Relaxed structures: Fm-3m YB12(110) on R-3c Cr2O3(01-12)

2 cells of YB12(110) on 3 of Cr2O3(01-12), with [1-10] along [01-1-1]; the film is strained by +1.3% and −1.0% in the plane and +0.2% along its normal. The learned potential PET-MAD placed the film on the substrate, for up to three pairs of terminations. DFT then relaxed up to 6 Å on each side of the interface, with the rest of the substrate held and the rest of the film rigid, and the same atoms of each slab alone.

The strained slab of Fm-3m YB12(110) alone (96 B and 8 Y atoms), relaxed in r2SCAN+rVV10:
104
Lattice="0 5.364 0 -14.8291 0 0 0 0 24" pbc="T T F"
B -11.129 4.662 6.66
B -3.713 4.662 6.66
B -12.51 0.125 7.059
B -5.095 0.125 7.058
B -12.312 3.594 7.1
B -4.897 3.595 7.1
B -10.87 0.725 7.242
B -3.455 0.726 7.242
B -12.286 1.894 7.232
B -4.871 1.894 7.232
B -13.643 1.011 7.882
B -6.229 1.011 7.882
Y -9.85 2.908 7.966
Y -2.434 2.909 7.965
B -13.654 4.537 7.965
B -6.24 4.538 7.965
B -7.482 3.756 8.817
B -0.068 3.755 8.817
B -10.078 0.456 8.919
B -2.664 0.457 8.92
B -14.744 1.924 8.886
B -7.329 1.925 8.887
B -12.328 3.649 8.949
B -4.914 3.649 8.949
B -12.598 1.894 9.077
B -5.185 1.894 9.077
B -8.614 1.063 9.74
B -1.199 1.063 9.74
B -11.148 4.589 9.748
B -8.772 4.625 9.664
B -3.733 4.589 9.748
B -1.358 4.625 9.665
B -11.391 0.998 9.93
B -3.977 0.998 9.93
B -13.687 2.95 9.884
B -6.273 2.95 9.884
B -9.972 1.916 10.515
B -2.558 1.915 10.514
B -9.946 3.674 10.6
B -2.532 3.674 10.6
Y -13.708 0.132 10.669
Y -6.294 0.132 10.67
B -8.755 4.622 11.53
B -1.34 4.622 11.53
B -11.174 1.089 11.636
B -8.748 1.075 11.568
B -3.759 1.089 11.636
B -1.334 1.075 11.568
B -13.667 2.894 11.572
B -6.253 2.894 11.572
B -11.175 4.628 11.56
B -3.76 4.628 11.559
B -12.393 1.973 12.446
B -4.979 1.973 12.446
B -7.521 3.765 12.411
B -0.106 3.765 12.411
B -9.975 0.179 12.499
B -2.56 0.179 12.499
B -7.54 1.986 12.452
B -0.126 1.986 12.452
B -12.388 3.752 12.466
B -4.974 3.752 12.466
B -13.671 1.051 13.242
B -6.256 1.051 13.242
B -13.671 4.692 13.231
B -6.257 4.692 13.231
Y -9.969 2.866 13.311
Y -2.554 2.866 13.311
B -9.955 0.15 14.224
B -2.54 0.15 14.224
B -7.425 1.927 14.242
B -0.01 1.927 14.242
B -12.496 1.975 14.248
B -5.081 1.975 14.248
B -7.427 3.757 14.185
B -0.013 3.757 14.185
B -12.53 3.825 14.283
B -5.116 3.825 14.283
B -8.628 4.646 14.986
B -1.213 4.646 14.986
B -8.632 1.006 15.098
B -1.218 1.006 15.098
B -11.281 1.078 15.087
B -3.866 1.078 15.087
B -11.331 4.743 15.127
B -3.917 4.743 15.127
B -13.675 2.864 15.189
B -6.26 2.864 15.189
B -10.007 3.85 15.726
B -2.592 3.85 15.726
B -10.018 2.042 15.784
B -2.603 2.042 15.784
Y -13.701 0.239 15.994
Y -6.287 0.239 15.994
B -8.862 4.917 16.734
B -1.448 4.917 16.734
B -9.042 1.175 16.924
B -1.627 1.175 16.924
B -13.97 2.894 16.85
B -6.556 2.894 16.85
B -7.75 3.859 17.256
B -0.335 3.859 17.256
B -7.892 2.201 17.382
B -0.477 2.201 17.382
